Relaxed surfaces of SrNi4B (P6/mmm)

Miller indices refer to the conventional cell with roughly a = 5.1 Å, c = 7.0 Å. A slab's termination, or an adsorbate's site, needn't be the most stable one. Unless it was free, the lattice is the bulk crystal's, which may come from another functional.

A (11-22) slab (12 B, 48 Ni and 12 Sr atoms), relaxed in r2SCAN:
72
Lattice="8.5021 0 0 0 8.893 0 0 0 27.2939" pbc="T T F"
Ni 0.215 0 7.816
Sr 5.38 0 7.918
Sr 1.011 4.447 7.935
Ni 3.009 2.145 8.526
Ni 3.009 6.748 8.526
B 1.132 1.518 8.558
B 1.132 7.375 8.558
Ni 7.755 2.215 8.776
Ni 5.269 2.937 8.813
Ni 5.269 5.956 8.813
Ni 7.755 6.678 8.776
Ni 2.292 0 9.271
Ni 7.042 4.447 9.698
Ni 4.106 1.299 10.352
Ni 1.489 2.284 10.386
Ni 1.489 6.609 10.386
Ni 4.106 7.594 10.352
Sr 8.064 0 10.538
B 8.143 2.985 10.544
B 8.143 5.908 10.544
Sr 3.701 4.447 10.65
Ni 6.283 2.222 10.826
Ni 6.283 6.671 10.826
Ni 0.716 4.447 11.361
Ni 5.506 0 11.843
Ni 8.414 2.232 12.408
Ni 8.414 6.661 12.408
Sr 2.37 0 12.486
Sr 6.545 4.447 12.603
B 6.552 1.506 12.684
B 6.552 7.387 12.684
Ni 4.625 2.211 12.775
Ni 2.185 3.009 12.779
Ni 2.185 5.884 12.779
Ni 4.625 6.682 12.775
Ni 7.657 0 13.451
Ni 3.897 4.447 13.843
Ni 0.866 1.437 14.515
Ni 6.929 2.236 14.519
Ni 6.929 6.657 14.519
Ni 0.866 7.456 14.515
B 5.002 2.94 14.61
B 5.002 5.953 14.61
Sr 5.009 0 14.691
Sr 0.682 4.447 14.808
Ni 3.14 2.215 14.886
Ni 3.14 6.678 14.886
Ni 6.048 4.447 15.451
Ni 2.335 0 15.933
Ni 5.271 2.224 16.468
Ni 5.271 6.669 16.468
Sr 7.852 0 16.644
B 3.411 1.462 16.75
Sr 3.49 4.447 16.756
B 3.411 7.431 16.75
Ni 1.563 2.163 16.908
Ni 7.447 3.148 16.942
Ni 7.447 5.745 16.942
Ni 1.563 6.73 16.908
Ni 4.511 0 17.596
Ni 0.759 4.447 18.023
Ni 6.285 1.51 18.481
Ni 3.799 2.231 18.518
Ni 3.799 6.662 18.518
Ni 6.285 7.383 18.481
B 1.919 2.929 18.735
B 1.919 5.964 18.735
Ni 0.042 2.301 18.768
Ni 0.042 6.592 18.768
Sr 2.041 0 19.359
Sr 6.173 4.447 19.376
Ni 2.837 4.447 19.478

A (0001) slab (4 B, 16 Ni and 4 Sr atoms), relaxed in r2SCAN with the first 9 atoms held:
24
Lattice="5.1344 0 0 -2.5672 4.4465 0 0 0 26.9418" pbc="T T F"
Sr 0 0 11.088
B 2.567 1.482 11.088
B 0 2.964 11.088
Ni 2.567 0 12.465
Ni -1.284 2.223 12.465
Ni 1.284 2.223 12.465
Sr 0 0 14.477
Ni 2.567 1.482 14.477
Ni 0 2.964 14.477
Sr 0 0 7.295
Ni 2.567 1.482 7.844
Ni 0 2.964 7.844
Ni 2.567 0 9.733
Ni -1.284 2.223 9.733
Ni 1.284 2.223 9.733
Ni 2.567 0 16.449
Ni -1.284 2.223 16.449
Ni 1.284 2.223 16.449
B 2.567 1.482 17.847
B 0 2.964 17.847
Sr 0 0 18.025
Ni 2.567 0 19.172
Ni -1.284 2.223 19.172
Ni 1.284 2.223 19.172

A (10-11) slab (12 B, 48 Ni and 12 Sr atoms), relaxed in r2SCAN with the first 26 atoms held:
72
Lattice="8.5021 0 0 -3.1006 9.7895 0 0 0 26.553" pbc="T T F"
Sr -0.4 2.566 11.418
Sr -1.95 7.461 11.418
Ni 3.851 1.22 12.037
Ni 2.301 6.115 12.037
Ni 1.473 0.466 12.173
Ni -0.078 5.361 12.173
Ni 6.23 0.627 12.521
Ni 5.455 3.074 12.521
Ni 4.679 5.521 12.521
Ni 3.904 7.969 12.521
B 6.552 4.768 12.657
B 5.002 9.663 12.657
Sr 2.301 3.422 13.277
Sr 0.751 8.316 13.277
B 6.552 2.075 13.896
B 5.002 6.97 13.896
Ni -0.078 1.322 14.032
Ni -0.853 3.769 14.032
Ni -1.628 6.217 14.032
Ni -2.403 8.664 14.032
Ni 4.679 1.482 14.38
Ni 3.129 6.377 14.38
Ni 2.301 0.729 14.516
Ni 0.751 5.623 14.516
Sr 5.002 4.277 15.135
Sr 3.451 9.172 15.135
Sr 2.426 0.759 7.35
Ni 3.027 3.55 8.644
Ni 5.347 4.357 8.629
Ni 1.409 8.625 8.644
Ni 3.762 9.302 8.619
Ni 0.065 1.337 8.879
B 1.132 3.026 8.914
Ni -0.651 3.885 8.855
Ni -1.411 6.235 8.854
B -0.445 7.964 8.916
Ni -2.294 8.724 8.878
Sr 3.662 6.541 9.17
Sr 5.378 1.71 9.505
B 1.172 0.367 10.189
Ni 1.473 4.518 10.234
B -0.361 5.273 10.19
Ni 0.702 6.944 10.23
Ni 2.276 2.019 10.274
Ni -0.077 9.448 10.274
Ni 6.251 4.687 10.714
Ni 4.691 9.552 10.715
Ni 3.859 3.995 10.773
Ni 2.353 8.744 10.774
Ni 6.862 2.186 15.838
Ni 0.698 2.994 15.779
Ni 5.303 7.051 15.839
Ni -0.808 7.743 15.78
Ni 3.128 2.29 16.279
Ni 2.349 4.794 16.323
Ni 1.578 7.22 16.319
Ni 0.776 9.719 16.279
B 4.98 1.581 16.364
B 3.412 6.465 16.363
Sr 0.774 0.239 17.048
Sr -0.61 5.197 17.383
B 3.497 3.774 17.637
B 1.919 8.712 17.639
Ni 6.087 0.611 17.674
Ni 5.346 3.014 17.675
Ni 4.462 5.503 17.699
Ni 3.702 7.853 17.698
Ni -0.711 2.436 17.934
Ni 1.642 3.113 17.909
Ni -2.296 7.381 17.924
Ni 0.024 8.188 17.909
Sr 3.726 1.189 19.203

A (10-10) slab (6 B, 24 Ni and 6 Sr atoms), relaxed in r2SCAN with the first 12 atoms held:
36
Lattice="5.1344 0 0 0 6.7767 0 0 0 27.2574" pbc="T T F"
Sr 2.567 0 12.147
Ni 0 2.012 12.147
Sr 2.567 3.388 12.147
Ni 0 4.765 12.147
Ni 0 0 13.629
B 0 3.388 13.629
Ni 1.284 2.012 14.37
Ni 3.851 2.012 14.37
Ni 1.284 4.765 14.37
Ni 3.851 4.765 14.37
Ni 2.567 0 15.111
B 2.567 3.388 15.111
Sr 0 3.388 7.301
Sr 0 0 7.762
Ni 2.567 1.939 7.886
Ni 2.567 4.838 7.886
B 2.567 3.388 9.137
Ni 2.567 0 9.257
Ni 1.232 2.025 9.89
Ni 3.902 2.025 9.89
Ni 1.232 4.752 9.89
Ni 3.902 4.752 9.89
Ni 0 0 10.64
B 0 3.388 10.657
Sr 0 0 16.554
Ni 2.567 1.989 16.591
Sr 0 3.388 16.587
Ni 2.567 4.788 16.591
B 2.567 3.388 18.087
Ni 2.567 0 18.507
Ni 1.298 2.077 18.856
Ni 3.836 2.077 18.856
Ni 1.298 4.7 18.856
Ni 3.836 4.7 18.856
Ni 0 0 19.22
B 0 3.388 19.387

A (20-21) slab (10 B, 40 Ni and 10 Sr atoms), relaxed in r2SCAN with the first 24 atoms held:
60
Lattice="5.1344 0 0 2.5672 14.2642 0 0 0 25.6103" pbc="T T F"
Ni 5.134 3.142 10.946
Ni 3.851 10.274 10.946
Ni 6.418 10.274 10.946
Ni 2.567 12.416 10.869
B 5.134 8.735 11.221
Sr 2.567 5.053 11.573
B 5.134 1.371 11.925
Ni 5.134 6.964 12.2
Ni 3.851 14.096 12.2
Ni 6.418 14.096 12.2
Ni 5.134 11.954 12.277
Sr 2.567 8.272 12.629
Ni 5.134 4.591 12.981
Ni 1.284 2.449 13.058
Ni 3.851 2.449 13.058
Ni 5.134 9.581 13.058
B 2.567 0.909 13.333
Sr 2.567 11.492 13.685
B 5.134 7.81 14.037
Ni 1.284 6.271 14.312
Ni 3.851 6.271 14.312
Ni 5.134 13.403 14.312
Ni 2.567 4.129 14.39
Sr 5.134 0.447 14.742
B 2.567 2.598 7.848
Ni 1.211 1.242 8.029
Ni 3.924 1.242 8.029
Sr 5.134 9.425 7.992
Ni 2.567 8.079 8.217
Ni 2.567 13.32 8.358
Ni 1.289 3.767 8.702
Ni 3.846 3.767 8.702
Ni 2.567 5.863 8.983
Ni 2.567 10.992 8.988
B 5.134 2.321 9.111
Sr 5.135 12.847 9.415
Ni 5.135 5.59 9.713
B 2.567 9.196 9.753
Ni 5.135 0.537 10.136
Ni 3.892 7.65 10.12
Ni 6.377 7.65 10.12
Sr 2.567 1.849 10.529
Ni 2.567 1.734 15.124
Ni 3.907 8.882 15.201
Ni 6.363 8.881 15.201
Ni 5.135 11.037 15.203
B 2.568 7.347 15.538
Sr 5.134 3.635 15.806
B 5.134 14.222 16.144
Ni 2.567 5.522 16.256
Ni 2.567 10.664 16.331
Ni 3.834 12.765 16.516
Ni 6.435 12.765 16.516
Ni 2.567 3.212 16.905
Ni 2.568 8.46 17.12
Ni 1.356 1.005 17.244
Ni 3.779 1.005 17.244
Sr 5.135 6.85 17.231
B 2.568 13.91 17.432
Sr 5.134 10.584 18.027
